Relaxed point defects in NbS3 (P-1)

Each is one defect in a periodic cell, named by the atoms that it adds and removes. Nearby atoms may have rearranged, and its site needn't be the most stable one. Unless it was free, the lattice is the bulk crystal's, which may come from another functional.

One interstitial S atom (Nb16S49, charge -2), loosely relaxed in r2SCAN+rVV10:
65
Lattice="-1.1456 6.7321 9.1206 -1.143 -6.777 9.1034 9.9891 6.7526 0.0023" pbc="T T T"
S 4.665 2.551 1.721
S 9.314 5.881 1.746
Nb 0.702 0.685 3.021
Nb 5.689 4.403 3.233
S 3.201 0.793 4.001
S 8.131 7.601 4.023
S 3.163 4.293 4.175
S 8.128 4.25 4.201
S 0.677 -0.78 5.038
S 0.665 2.453 4.963
S 5.659 2.49 4.994
S 5.671 5.993 5.153
Nb 3.17 2.372 5.905
Nb 8.134 2.381 5.932
Nb 8.154 9.13 5.947
Nb 3.165 -0.65 5.978
Nb 3.193 6.115 5.978
Nb 8.174 6.1 5.965
S -0.805 -2.537 7.416
S 2.171 -2.539 7.434
S 2.169 4.226 7.387
S 4.174 4.209 7.441
S -0.808 4.221 7.465
S 7.177 4.24 7.481
S 7.176 10.964 7.519
S 2.154 7.688 7.592
S -0.799 0.88 7.675
S 2.168 0.897 7.703
S 4.177 0.893 7.676
S 7.181 7.615 7.715
S 4.154 7.68 7.707
S 7.176 0.901 7.756
S 0.984 6.907 10.237
S 0.993 4.876 10.255
S 3.63 5.846 10.537
S 0.523 -0.897 10.614
S 3.511 -0.899 10.59
S 5.624 -0.9 10.591
S 8.503 5.845 10.571
S 8.498 2.574 10.748
S 5.655 5.869 10.675
S 0.514 -4.029 10.826
S 0.5 2.333 10.789
S 5.529 2.54 10.798
S 3.518 2.562 10.838
S 5.529 9.288 10.815
S 8.481 9.254 10.753
Nb -0.437 4.36 12.189
Nb -0.527 0.627 12.294
Nb 4.544 0.648 12.256
Nb 4.536 7.402 12.289
Nb -0.522 -2.357 12.376
Nb 4.547 4.381 12.364
S 2.019 0.771 13.092
S 7.008 7.523 13.148
S 2.063 4.282 13.278
S 7.014 4.27 13.32
S -0.475 2.5 14.06
S 4.526 2.462 14.102
S -0.47 -0.781 14.306
S 4.527 5.967 14.296
Nb 2.047 2.378 14.989
Nb 7.005 6.083 15.144
S 3.032 4.205 16.555
S -1.955 0.888 16.803

One interstitial S atom (Nb16S49), loosely relaxed in r2SCAN+rVV10:
65
Lattice="-1.1456 6.7321 9.1206 -1.143 -6.777 9.1034 9.9891 6.7526 0.0023" pbc="T T T"
S 4.636 2.538 1.634
S 9.28 5.687 1.807
Nb 0.724 0.693 2.935
Nb 5.627 4.39 3.191
S 8.184 7.574 3.941
S 3.157 0.832 3.967
S 8.08 4.215 4.181
S 3.132 4.312 4.16
S 0.651 2.448 4.908
S 0.654 -0.796 5.005
S 5.592 2.477 4.951
S 5.665 5.988 5.106
Nb 3.138 -0.661 5.938
Nb 3.128 2.39 5.893
Nb 8.036 2.385 5.903
Nb 8.161 6.094 5.923
Nb 8.169 9.13 5.886
Nb 3.189 6.118 5.964
S -0.856 -2.539 7.393
S 2.166 -2.546 7.413
S -0.828 4.232 7.443
S 4.164 4.2 7.405
S 7.155 10.945 7.436
S 2.158 4.259 7.453
S 7.128 4.261 7.458
S -0.776 0.873 7.6
S 4.179 0.891 7.607
S 2.233 7.686 7.637
S 2.172 0.883 7.69
S 4.235 7.644 7.67
S 7.203 7.631 7.667
S 7.175 0.861 7.774
S 0.458 6.82 9.798
S 3.47 -0.891 10.542
S 5.544 -0.932 10.542
S 3.591 5.815 10.522
S 0.506 -0.858 10.611
S 5.615 5.872 10.568
S 8.483 5.876 10.579
S 0.436 2.466 10.661
S 5.521 2.527 10.738
S 8.547 2.574 10.678
S 8.412 9.196 10.668
S 3.514 2.54 10.799
S 5.495 9.293 10.796
S 0.557 -3.993 10.888
S 1.079 5.53 11.149
Nb 4.531 0.639 12.211
Nb -0.532 0.728 12.249
Nb 4.504 7.398 12.231
Nb -0.61 4.108 12.292
Nb 4.553 4.364 12.309
Nb -0.536 -2.331 12.363
S 1.998 0.791 13.071
S 6.98 7.538 13.104
S 2.033 4.201 13.286
S 7.005 4.275 13.266
S 4.545 2.451 14.053
S -0.521 2.461 14.161
S 4.49 5.96 14.232
S -0.485 -0.752 14.264
Nb 2.08 2.348 15.004
Nb 6.981 6.081 15.092
S 3.026 4.218 16.534
S -1.972 0.947 16.651

One interstitial S atom (Nb16S49, charge -1, atomic moments summing to 0.9 μB), loosely relaxed in r2SCAN+rVV10:
65
Lattice="-1.1456 6.7321 9.1206 -1.143 -6.777 9.1034 9.9891 6.7526 0.0023" pbc="T T T"
S 4.663 2.549 1.716
S 9.326 5.876 1.8
Nb 0.686 0.771 3.009
Nb 5.686 4.399 3.232
S 3.191 0.812 3.999
S 8.136 7.611 4.018
S 8.134 4.236 4.196
S 3.165 4.294 4.177
S 0.68 -0.779 5.005
S 0.668 2.467 4.984
S 5.66 2.487 4.994
S 5.679 5.991 5.149
Nb 3.177 2.378 5.913
Nb 8.13 2.376 5.938
Nb 8.152 9.134 5.949
Nb 3.163 -0.65 5.971
Nb 3.199 6.114 5.984
Nb 8.176 6.096 5.954
S -0.801 -2.536 7.413
S 2.168 -2.535 7.431
S 2.177 4.229 7.402
S 4.183 4.21 7.444
S -0.813 4.222 7.476
S 7.181 4.239 7.475
S 7.17 10.963 7.516
S 2.168 7.683 7.608
S -0.789 0.874 7.659
S 2.171 0.895 7.702
S 4.179 0.887 7.671
S 7.189 7.608 7.709
S 4.17 7.678 7.707
S 7.176 0.892 7.76
S 0.976 4.878 10.277
S 0.965 6.91 10.261
S 3.635 5.843 10.53
S 0.528 -0.89 10.632
S 3.516 -0.902 10.576
S 5.611 -0.901 10.593
S 8.507 5.849 10.58
S 8.49 2.602 10.733
S 5.654 5.867 10.669
S 8.477 9.233 10.733
S 0.511 -3.999 10.799
S 0.499 2.316 10.77
S 5.523 2.538 10.792
S 3.514 2.559 10.833
S 5.526 9.287 10.81
Nb -0.448 4.284 12.19
Nb -0.527 0.634 12.302
Nb 4.54 0.649 12.254
Nb 4.534 7.403 12.284
Nb -0.519 -2.356 12.387
Nb 4.545 4.377 12.357
S 2.02 0.773 13.096
S 7.007 7.523 13.148
S 2.054 4.269 13.277
S 7.016 4.268 13.317
S -0.476 2.494 14.081
S 4.527 2.463 14.101
S -0.464 -0.778 14.312
S 4.519 5.965 14.288
Nb 2.054 2.375 14.998
Nb 7.004 6.08 15.143
S 3.029 4.21 16.553
S -1.954 0.881 16.805

One interstitial S atom (Nb16S49), loosely relaxed in HSE06:
65
Lattice="-1.1456 6.7321 9.1206 -1.143 -6.777 9.1034 9.9891 6.7526 0.0023" pbc="T T T"
S 4.645 2.539 1.691
S 9.299 5.687 1.858
Nb 0.738 0.697 2.955
Nb 5.627 4.397 3.213
S 8.19 7.568 3.94
S 3.156 0.833 3.967
S 8.084 4.216 4.195
S 3.13 4.316 4.167
S 0.651 2.444 4.896
S 5.593 2.471 4.939
S 0.653 -0.784 5.013
S 5.665 5.992 5.105
Nb 3.136 -0.652 5.92
Nb 3.129 2.385 5.872
Nb 8.041 2.37 5.885
Nb 3.184 6.123 5.949
Nb 8.162 6.099 5.908
Nb 8.168 9.12 5.863
S -0.868 -2.546 7.343
S 2.17 -2.548 7.353
S -0.841 4.222 7.389
S 4.155 4.201 7.354
S 2.164 4.255 7.395
S 7.131 4.255 7.397
S -0.79 0.875 7.567
S 2.179 0.886 7.649
S 4.169 0.893 7.57
S 4.219 7.649 7.63
S 7.207 7.633 7.628
S 2.235 7.688 7.61
S 7.186 0.859 7.736
S 0.469 6.835 9.826
S 3.611 5.819 10.544
S 0.499 -0.864 10.636
S 3.485 -0.892 10.571
S 5.521 -0.932 10.57
S 5.61 5.869 10.61
S 8.497 5.872 10.597
S 0.43 2.473 10.734
S 8.558 2.574 10.727
S 3.524 2.542 10.85
S 5.515 2.527 10.792
S 8.422 9.198 10.751
S 5.489 9.296 10.846
S 0.548 -3.994 10.927
S 1.072 5.558 11.179
Nb 4.53 0.633 12.23
Nb 4.507 7.391 12.247
Nb -0.528 0.686 12.271
Nb -0.599 4.155 12.319
Nb 4.551 4.372 12.328
Nb -0.536 -2.324 12.375
S 2 0.779 13.072
S 6.977 7.523 13.107
S 2.025 4.212 13.292
S 7.003 4.277 13.273
S 4.54 2.446 14.04
S -0.53 2.456 14.147
S 4.486 5.964 14.228
S -0.488 -0.751 14.267
Nb 2.072 2.342 14.98
Nb 6.98 6.081 15.077
S 3.015 4.216 16.478
S 6.014 4.162 16.48
S -1.978 0.934 16.626

One interstitial S atom (Nb16S49, charge -1, atomic moments summing to 0.8 μB), loosely relaxed in HSE06:
65
Lattice="-1.1456 6.7321 9.1206 -1.143 -6.777 9.1034 9.9891 6.7526 0.0023" pbc="T T T"
S 4.672 2.549 1.771
S 9.339 5.876 1.84
Nb 0.696 0.76 3.018
Nb 5.683 4.402 3.257
S 3.191 0.807 3.998
S 8.142 7.609 4.016
S 8.136 4.241 4.205
S 3.164 4.301 4.188
S 0.682 -0.773 5.002
S 0.667 2.459 4.966
S 5.659 2.481 4.983
S 5.68 5.998 5.147
Nb 3.177 2.373 5.893
Nb 8.131 2.371 5.916
Nb 8.178 6.105 5.936
Nb 8.154 9.128 5.929
Nb 3.163 -0.642 5.955
Nb 3.198 6.122 5.97
S -0.81 -2.535 7.358
S 2.175 -2.538 7.373
S -0.824 4.221 7.421
S 2.185 4.229 7.352
S 4.175 4.21 7.392
S 7.187 4.24 7.415
S 7.174 10.962 7.458
S -0.799 0.877 7.626
S 4.169 0.89 7.635
S 2.173 7.685 7.577
S 2.177 0.899 7.66
S 7.18 0.898 7.715
S 7.196 7.612 7.67
S 4.16 7.68 7.675
S 0.972 4.876 10.309
S 0.957 6.899 10.262
S 3.531 -0.903 10.61
S 5.596 -0.902 10.635
S 3.645 5.843 10.566
S 8.516 5.847 10.61
S 0.52 -0.894 10.673
S 5.644 5.864 10.711
S 0.493 2.317 10.829
S 5.517 2.541 10.845
S 8.5 2.602 10.791
S 8.488 9.234 10.789
S 0.505 -4.002 10.858
S 3.524 2.562 10.887
S 5.519 9.29 10.865
Nb -0.441 4.291 12.207
Nb -0.53 0.622 12.319
Nb 4.54 0.647 12.274
Nb 4.535 7.398 12.302
Nb -0.523 -2.347 12.406
Nb 4.546 4.382 12.38
S 2.02 0.766 13.096
S 7.005 7.518 13.149
S 2.056 4.272 13.291
S 7.014 4.274 13.329
S -0.477 2.486 14.067
S 4.528 2.456 14.09
S -0.464 -0.775 14.315
S 4.518 5.971 14.285
Nb 2.056 2.365 14.979
Nb 7.003 6.087 15.126
S 3.02 4.208 16.497
S -1.967 0.885 16.768

One interstitial S atom (Nb16S49, charge -2), loosely relaxed in HSE06:
65
Lattice="-1.1456 6.7321 9.1206 -1.143 -6.777 9.1034 9.9891 6.7526 0.0023" pbc="T T T"
S 4.673 2.551 1.776
S 9.321 5.879 1.787
Nb 0.707 0.678 3.029
Nb 5.686 4.407 3.259
S 3.202 0.786 4.001
S 8.134 7.597 4.024
S 3.161 4.299 4.187
S 8.127 4.256 4.211
S 0.665 2.444 4.948
S 0.677 -0.774 5.032
S 5.658 2.483 4.985
S 5.671 5.999 5.154
Nb 3.17 2.369 5.886
Nb 8.136 2.375 5.912
Nb 8.175 6.107 5.948
Nb 8.157 9.125 5.928
Nb 3.166 -0.644 5.962
Nb 3.192 6.122 5.964
S 2.176 4.226 7.337
S -0.813 -2.537 7.362
S 2.178 -2.542 7.377
S -0.817 4.221 7.411
S 4.165 4.209 7.39
S 7.184 4.239 7.425
S 7.182 10.963 7.462
S -0.809 0.882 7.64
S 4.167 0.895 7.64
S 2.175 0.901 7.659
S 7.181 0.905 7.712
S 7.187 7.619 7.675
S 4.143 7.682 7.677
S 0.978 6.896 10.239
S 0.989 4.875 10.285
S 3.525 -0.901 10.624
S 5.612 -0.902 10.634
S 3.64 5.845 10.575
S 8.511 5.845 10.604
S 0.516 -0.899 10.657
S 5.646 5.864 10.717
S 0.493 2.337 10.843
S 8.507 2.575 10.798
S 8.492 9.257 10.801
S 0.508 -4.031 10.882
S 5.523 2.542 10.853
S 3.528 2.563 10.891
S 5.521 9.29 10.871
Nb -0.431 4.367 12.207
Nb -0.53 0.624 12.309
Nb 4.545 0.644 12.277
Nb 4.537 7.396 12.307
Nb -0.526 -2.354 12.394
Nb 4.548 4.385 12.387
S 2.019 0.766 13.092
S 7.006 7.519 13.149
S 2.067 4.286 13.292
S 7.014 4.275 13.331
S -0.475 2.494 14.049
S 4.527 2.456 14.093
S -0.47 -0.776 14.304
S 4.527 5.972 14.293
Nb 2.05 2.369 14.971
Nb 7.005 6.09 15.126
S 3.024 4.204 16.502
S 1.015 0.912 16.662
S -1.966 0.891 16.767

One Nb vacancy (Nb15S48, charge +1), loosely relaxed in r2SCAN+rVV10:
63
Lattice="-1.1456 6.7321 9.1206 -1.143 -6.777 9.1034 9.9891 6.7526 0.0023" pbc="T T T"
S 4.623 2.512 1.72
S 9.704 6.05 1.785
Nb 5.67 4.369 3.179
S 3.203 0.793 4.055
S 8.17 4.234 4.063
S 3.167 4.256 4.063
S 8.11 7.557 4.063
S 0.684 2.474 4.93
S 0.693 -0.831 5.017
S 5.685 2.525 4.99
S 5.66 5.888 5.145
Nb 3.151 -0.861 5.933
Nb 3.15 2.513 5.862
Nb 8.174 2.514 5.92
Nb 8.2 5.905 5.926
Nb 8.181 9.26 5.856
Nb 3.165 5.875 5.994
S -0.764 -2.552 7.498
S 2.158 0.842 7.529
S -0.761 0.854 7.471
S 4.176 0.85 7.506
S -0.758 4.169 7.492
S 4.193 4.151 7.529
S 4.206 7.6 7.549
S 7.208 7.6 7.546
S 2.18 -2.574 7.56
S 7.186 0.847 7.595
S 2.174 4.179 7.57
S 7.211 4.202 7.573
S 2.19 7.601 7.59
S 7.214 10.932 7.574
S 0.491 5.633 10.448
S 5.452 5.878 10.53
S 0.519 -4.095 10.584
S 3.524 -0.878 10.568
S 5.555 -0.887 10.552
S 0.515 -0.823 10.619
S 3.414 5.903 10.644
S 8.483 5.918 10.618
S 0.541 2.439 10.741
S 8.518 9.271 10.681
S 3.519 2.501 10.789
S 5.529 2.5 10.791
S 8.508 2.562 10.758
S 5.496 9.252 10.785
Nb -0.482 -2.491 12.255
Nb 4.524 0.646 12.305
Nb -0.496 0.749 12.312
Nb -0.478 4.241 12.279
Nb 4.503 4.352 12.293
Nb 4.505 7.405 12.321
S 2.02 0.765 13.204
S 2.022 4.218 13.179
S 7.017 4.241 13.174
S 7.02 7.529 13.2
S -0.466 2.506 14.149
S 4.51 2.503 14.092
S -0.461 -0.889 14.213
S 4.547 5.871 14.264
Nb 2.037 2.514 15.031
Nb 7.049 5.891 15.1
S -1.936 0.832 16.69
S 3.053 4.181 16.652

One Nb vacancy (Nb15S48, charge -1), loosely relaxed in r2SCAN+rVV10:
63
Lattice="-1.1456 6.7321 9.1206 -1.143 -6.777 9.1034 9.9891 6.7526 0.0023" pbc="T T T"
S 1.619 2.418 1.609
S 4.652 2.557 1.693
S 9.673 6.049 1.72
Nb 5.68 4.371 3.206
S 3.243 0.783 3.959
S 8.091 7.561 3.979
S 3.17 4.229 4.145
S 8.168 4.261 4.139
S 0.687 -0.766 5.022
S 0.673 2.424 4.978
S 5.7 2.468 4.973
S 5.64 5.957 5.136
Nb 3.179 -0.664 5.923
Nb 3.18 2.327 5.873
Nb 8.16 2.381 5.914
Nb 8.18 6.082 5.924
Nb 8.163 9.114 5.892
Nb 3.164 6.06 5.97
S 2.168 -2.558 7.414
S -0.801 -2.536 7.418
S -0.801 4.199 7.439
S 2.163 4.192 7.432
S 4.17 4.172 7.418
S 7.179 4.219 7.442
S 7.18 10.941 7.468
S -0.764 0.863 7.602
S 4.215 0.857 7.617
S 4.212 7.6 7.646
S 2.206 0.852 7.685
S 7.215 0.859 7.711
S 2.205 7.608 7.725
S 7.212 7.602 7.681
S 5.53 -0.933 10.517
S 0.478 5.615 10.534
S 5.475 5.824 10.515
S 3.511 -0.913 10.558
S 3.458 5.849 10.605
S 0.503 -1.026 10.653
S 0.523 2.412 10.691
S 8.511 2.759 10.657
S 8.485 5.967 10.673
S 3.509 2.523 10.792
S 5.519 2.503 10.789
S 5.516 9.249 10.779
S 8.505 9.388 10.758
Nb 4.524 0.632 12.252
Nb -0.477 0.766 12.262
Nb 4.515 4.345 12.324
Nb 4.518 7.389 12.267
Nb -0.496 -2.621 12.371
Nb -0.444 4.332 12.375
S 2.007 0.764 13.091
S 7.033 7.53 13.11
S 2.036 4.221 13.262
S 7.01 4.225 13.256
S 4.498 2.441 14.088
S -0.472 2.451 14.135
S -0.473 -0.819 14.188
S 4.561 5.937 14.254
Nb 2.037 2.333 15.03
Nb 7.032 6.037 15.088
S 3.03 4.175 16.544
S -1.914 0.85 16.749

One Nb vacancy (Nb15S48, charge -3), loosely relaxed in r2SCAN+rVV10:
63
Lattice="-1.1456 6.7321 9.1206 -1.143 -6.777 9.1034 9.9891 6.7526 0.0023" pbc="T T T"
S 4.633 2.524 1.718
S 9.701 6.023 1.792
Nb 5.675 4.363 3.216
S 3.213 0.779 3.946
S 8.094 7.54 3.958
S 8.168 4.228 4.148
S 3.173 4.263 4.143
S 0.677 2.428 4.92
S 0.693 -0.765 5.003
S 5.681 2.463 4.981
S 5.652 5.952 5.141
Nb 3.148 -0.671 5.911
Nb 3.138 2.345 5.854
Nb 8.157 2.357 5.932
Nb 8.212 6.084 5.908
Nb 8.198 9.099 5.859
Nb 3.165 6.069 5.981
S -0.8 -2.556 7.414
S 2.166 -2.558 7.416
S -0.794 4.198 7.42
S 2.156 4.199 7.429
S 4.165 4.17 7.421
S 7.184 4.217 7.441
S 7.188 10.929 7.445
S -0.735 0.862 7.582
S 4.19 0.865 7.595
S 7.206 0.843 7.737
S 2.181 0.858 7.668
S 4.235 7.604 7.655
S 7.245 7.606 7.671
S 2.228 7.613 7.755
S 5.538 -0.939 10.524
S 0.499 5.611 10.485
S 5.457 5.824 10.518
S 0.534 -4.089 10.632
S 0.497 -0.85 10.598
S 3.507 -0.932 10.569
S 3.421 5.846 10.631
S 8.468 5.882 10.642
S 8.504 2.63 10.722
S 8.528 9.324 10.678
S 0.548 2.476 10.751
S 3.526 2.515 10.786
S 5.539 2.503 10.806
S 5.505 9.254 10.797
Nb -0.472 -2.493 12.297
Nb 4.527 0.623 12.259
Nb -0.501 0.758 12.263
Nb -0.464 4.244 12.343
Nb 4.51 4.344 12.333
Nb 4.504 7.379 12.279
S 2.011 0.765 13.106
S 7.021 7.527 13.116
S 2.035 4.209 13.274
S 7.016 4.241 13.252
S 4.509 2.435 14.086
S -0.467 -0.817 14.211
S -0.468 2.449 14.158
S 4.545 5.931 14.262
Nb 2.042 2.33 15.041
Nb 7.034 6.046 15.091
S 3.029 4.181 16.551
S -1.925 0.835 16.78

One Nb vacancy (Nb15S48, charge -2, atomic moments summing to 0.7 μB), loosely relaxed in r2SCAN+rVV10:
63
Lattice="-1.1456 6.7321 9.1206 -1.143 -6.777 9.1034 9.9891 6.7526 0.0023" pbc="T T T"
S 4.657 2.547 1.693
S 9.664 5.986 1.688
Nb 5.678 4.367 3.208
S 3.228 0.786 3.949
S 8.089 7.552 3.96
S 8.17 4.244 4.136
S 3.166 4.255 4.141
S 0.672 2.417 4.94
S 0.689 -0.773 4.991
S 5.69 2.467 4.971
S 5.647 5.952 5.135
Nb 3.157 -0.669 5.906
Nb 3.145 2.344 5.859
Nb 8.158 2.362 5.911
Nb 8.195 6.087 5.901
Nb 8.191 9.107 5.868
Nb 3.165 6.06 5.982
S -0.792 -2.553 7.385
S 2.161 -2.561 7.406
S -0.804 4.199 7.434
S 2.165 4.194 7.441
S 4.173 4.168 7.418
S 7.19 4.216 7.434
S 7.178 10.931 7.455
S -0.751 0.861 7.587
S 4.189 0.861 7.598
S 4.221 7.61 7.649
S 2.18 0.853 7.661
S 7.195 0.857 7.717
S 2.214 7.613 7.735
S 7.23 7.605 7.664
S 5.519 -0.931 10.515
S 0.488 5.638 10.503
S 5.46 5.824 10.508
S 0.489 -0.973 10.555
S 3.5 -0.918 10.568
S 3.441 5.852 10.618
S 8.474 5.872 10.619
S 0.494 -4.263 10.703
S 0.533 2.433 10.746
S 8.522 2.657 10.7
S 8.517 9.313 10.747
S 3.509 2.523 10.785
S 5.518 2.504 10.793
S 5.52 9.254 10.784
Nb -0.483 -2.501 12.34
Nb 4.52 0.632 12.256
Nb -0.485 0.676 12.257
Nb -0.456 4.299 12.349
Nb 4.509 4.344 12.326
Nb 4.515 7.387 12.272
S 2.006 0.746 13.099
S 7.029 7.507 13.11
S 2.03 4.216 13.26
S 7.013 4.24 13.257
S -0.473 2.435 14.108
S 4.499 2.44 14.082
S -0.472 -0.829 14.231
S 4.546 5.933 14.254
Nb 2.033 2.331 15.025
Nb 7.028 6.043 15.097
S 3.023 4.179 16.536
S -1.934 0.846 16.772

One Nb vacancy (Nb15S48, atomic moments summing to 1 μB), loosely relaxed in r2SCAN+rVV10:
63
Lattice="-1.1456 6.7321 9.1206 -1.143 -6.777 9.1034 9.9891 6.7526 0.0023" pbc="T T T"
S 4.65 2.548 1.69
S 9.674 6.032 1.731
Nb 5.678 4.367 3.194
S 3.22 0.785 4.005
S 8.105 7.56 4.015
S 8.173 4.24 4.111
S 3.166 4.256 4.11
S 0.671 2.449 4.945
S 0.691 -0.798 5.008
S 5.687 2.493 4.978
S 5.653 5.929 5.136
Nb 3.16 -0.761 5.92
Nb 3.157 2.427 5.855
Nb 8.164 2.403 5.921
Nb 8.197 6.011 5.916
Nb 8.179 9.194 5.873
Nb 3.164 6.011 5.99
S -0.79 -2.553 7.447
S 2.167 -2.573 7.466
S -0.756 0.866 7.542
S -0.791 4.198 7.48
S 2.166 4.188 7.488
S 4.178 4.168 7.462
S 7.189 4.213 7.475
S 7.187 10.941 7.513
S 2.177 0.849 7.603
S 4.193 0.859 7.551
S 4.217 7.602 7.627
S 7.216 7.609 7.62
S 7.196 0.86 7.696
S 2.208 7.607 7.704
S 5.542 -0.91 10.534
S 0.485 5.635 10.506
S 5.456 5.844 10.521
S 0.499 -0.96 10.584
S 3.519 -0.891 10.566
S 3.434 5.875 10.635
S 8.48 5.932 10.631
S 0.491 -4.302 10.73
S 0.535 2.421 10.726
S 8.519 2.711 10.673
S 8.515 9.316 10.733
S 3.52 2.518 10.783
S 5.532 2.5 10.797
S 5.513 9.249 10.784
Nb -0.488 -2.514 12.323
Nb 4.528 0.645 12.274
Nb -0.479 0.715 12.283
Nb -0.456 4.284 12.325
Nb 4.51 4.343 12.314
Nb 4.514 7.402 12.293
S 2.016 0.753 13.133
S 7.026 7.518 13.144
S 2.029 4.209 13.231
S 7.014 4.246 13.23
S -0.469 2.46 14.131
S 4.509 2.465 14.092
S -0.471 -0.843 14.23
S 4.546 5.908 14.258
Nb 2.037 2.373 15.033
Nb 7.033 6.001 15.111
S 3.033 4.172 16.584
S -1.931 0.845 16.757

One Nb vacancy (Nb15S48, charge +2, atomic moments summing to 0.7 μB), loosely relaxed in r2SCAN+rVV10:
63
Lattice="-1.1456 6.7321 9.1206 -1.143 -6.777 9.1034 9.9891 6.7526 0.0023" pbc="T T T"
S 4.642 2.516 1.7
S 9.655 5.988 1.668
Nb 5.67 4.367 3.173
S 3.213 0.791 4.05
S 8.167 4.235 4.059
S 3.168 4.258 4.062
S 8.102 7.549 4.064
S 0.679 2.468 4.933
S 0.685 -0.824 4.994
S 5.685 2.521 4.979
S 5.653 5.891 5.139
Nb 3.158 -0.847 5.914
Nb 3.154 2.508 5.853
Nb 8.168 2.508 5.907
Nb 8.19 5.91 5.917
Nb 8.182 9.263 5.861
Nb 3.165 5.894 5.996
S -0.772 -2.559 7.485
S 2.173 -2.568 7.528
S -0.765 0.847 7.471
S 2.159 0.842 7.514
S 4.177 0.85 7.499
S -0.774 4.169 7.517
S 4.193 4.154 7.517
S 7.205 7.599 7.544
S 7.181 0.844 7.583
S 2.175 4.175 7.556
S 7.203 4.199 7.553
S 2.19 7.605 7.598
S 4.206 7.604 7.553
S 7.199 10.922 7.568
S 5.528 -0.879 10.544
S 0.484 5.738 10.531
S 5.457 5.873 10.516
S 0.512 -4.136 10.609
S 0.502 -0.855 10.578
S 3.51 -0.877 10.563
S 3.439 5.897 10.63
S 8.483 5.871 10.607
S 0.527 2.454 10.728
S 8.539 2.506 10.737
S 8.506 9.259 10.707
S 3.516 2.502 10.779
S 5.524 2.499 10.786
S 5.507 9.252 10.779
Nb -0.473 -2.488 12.288
Nb 4.515 0.649 12.299
Nb -0.494 0.709 12.3
Nb -0.478 4.258 12.296
Nb 4.507 4.347 12.287
Nb 4.518 7.403 12.312
S 2.009 0.762 13.191
S 2.021 4.215 13.175
S 7.022 4.235 13.173
S 7.025 7.516 13.196
S -0.469 2.49 14.127
S 4.507 2.498 14.088
S -0.46 -0.889 14.225
S 4.549 5.868 14.255
Nb 2.034 2.488 15.02
Nb 7.046 5.874 15.103
S 3.044 4.179 16.629
S -1.941 0.829 16.675

One Nb vacancy (Nb15S48, charge +2, atomic moments summing to 0.6 μB), loosely relaxed in HSE06:
63
Lattice="-1.1456 6.7321 9.1206 -1.143 -6.777 9.1034 9.9891 6.7526 0.0023" pbc="T T T"
S 9.644 5.907 1.641
S 4.664 2.53 1.757
Nb 5.674 4.388 3.197
S 3.225 0.795 4.055
S 3.172 4.271 4.072
S 8.168 4.258 4.053
S 8.102 7.555 4.065
S 0.677 2.474 4.936
S 0.686 -0.857 4.995
S 5.691 2.527 4.966
S 5.655 5.9 5.148
Nb 3.151 2.52 5.838
Nb 8.187 9.28 5.849
Nb 3.164 -0.837 5.894
Nb 8.172 2.503 5.861
Nb 8.187 5.924 5.896
Nb 3.169 5.893 5.991
S -0.779 -2.562 7.42
S -0.777 0.854 7.432
S 2.171 -2.569 7.461
S 2.161 0.845 7.46
S 4.163 0.858 7.461
S 7.187 0.861 7.529
S -0.799 4.169 7.504
S 2.186 4.172 7.522
S 4.188 4.153 7.487
S 7.212 4.199 7.49
S 2.19 7.615 7.546
S 4.189 7.618 7.514
S 7.21 7.61 7.497
S 7.19 10.919 7.529
S 0.498 5.682 10.533
S 0.494 -0.886 10.575
S 3.522 -0.87 10.601
S 5.523 -0.866 10.589
S 5.449 5.879 10.556
S 8.492 5.851 10.612
S 0.496 -4.133 10.699
S 3.447 5.91 10.667
S 0.529 2.416 10.846
S 3.523 2.51 10.835
S 8.552 2.563 10.771
S 8.521 9.209 10.82
S 5.512 9.26 10.843
S 5.516 2.508 10.86
Nb -0.473 -2.429 12.316
Nb -0.486 0.609 12.318
Nb 4.516 0.644 12.322
Nb -0.476 4.309 12.29
Nb 4.506 4.367 12.31
Nb 4.522 7.399 12.333
S 2.014 0.739 13.192
S 2.025 4.233 13.171
S 7.019 4.249 13.182
S 7.025 7.494 13.197
S -0.474 2.465 14.075
S 4.503 2.504 14.077
S -0.461 -0.903 14.267
S 4.549 5.877 14.263
Nb 2.027 2.483 14.978
Nb 7.042 5.87 15.1
S -1.951 0.845 16.627
S 3.026 4.173 16.577

One Nb vacancy (Nb15S48, charge +1), relaxed in HSE06:
63
Lattice="-1.1456 6.7321 9.1206 -1.143 -6.777 9.1034 9.9891 6.7526 0.0023" pbc="T T T"
S 9.672 5.981 1.747
S 4.638 2.514 1.781
Nb 5.671 4.381 3.207
S 3.214 0.791 4.057
S 3.17 4.269 4.071
S 8.17 4.251 4.063
S 8.116 7.557 4.066
S 0.679 2.476 4.911
S 0.694 -0.86 5.017
S 5.688 2.523 4.978
S 5.664 5.895 5.157
Nb 3.142 2.513 5.832
Nb 8.192 9.276 5.834
Nb 3.162 -0.853 5.912
Nb 8.175 2.507 5.884
Nb 8.197 5.91 5.908
Nb 3.168 5.892 5.99
S -0.766 0.86 7.422
S -0.778 -2.562 7.45
S 2.177 -2.576 7.489
S 2.155 0.845 7.464
S 4.158 0.859 7.465
S 7.191 0.86 7.549
S 4.184 4.146 7.481
S -0.784 4.169 7.483
S 2.181 4.173 7.519
S 7.216 4.202 7.513
S 2.19 7.61 7.55
S 4.189 7.611 7.525
S 7.22 7.61 7.495
S 7.205 10.922 7.527
S 0.492 5.622 10.487
S 3.531 -0.877 10.608
S 5.537 -0.884 10.596
S 0.504 -0.826 10.599
S 5.446 5.875 10.567
S 8.496 5.925 10.618
S 0.512 -4.089 10.679
S 3.437 5.9 10.679
S 3.539 2.506 10.847
S 8.501 2.646 10.755
S 8.535 9.242 10.806
S 0.545 2.43 10.862
S 5.537 2.495 10.875
S 5.493 9.254 10.852
Nb -0.478 -2.421 12.262
Nb 4.525 0.636 12.329
Nb -0.484 0.653 12.331
Nb -0.475 4.305 12.292
Nb 4.513 4.364 12.321
Nb 4.514 7.392 12.344
S 2.026 0.742 13.204
S 2.029 4.231 13.182
S 7.021 4.256 13.181
S 7.021 7.504 13.207
S -0.471 2.483 14.105
S 4.509 2.501 14.085
S -0.459 -0.905 14.25
S 4.546 5.874 14.276
Nb 2.03 2.493 14.995
Nb 7.046 5.888 15.1
S -1.948 0.842 16.646
S 3.031 4.173 16.601
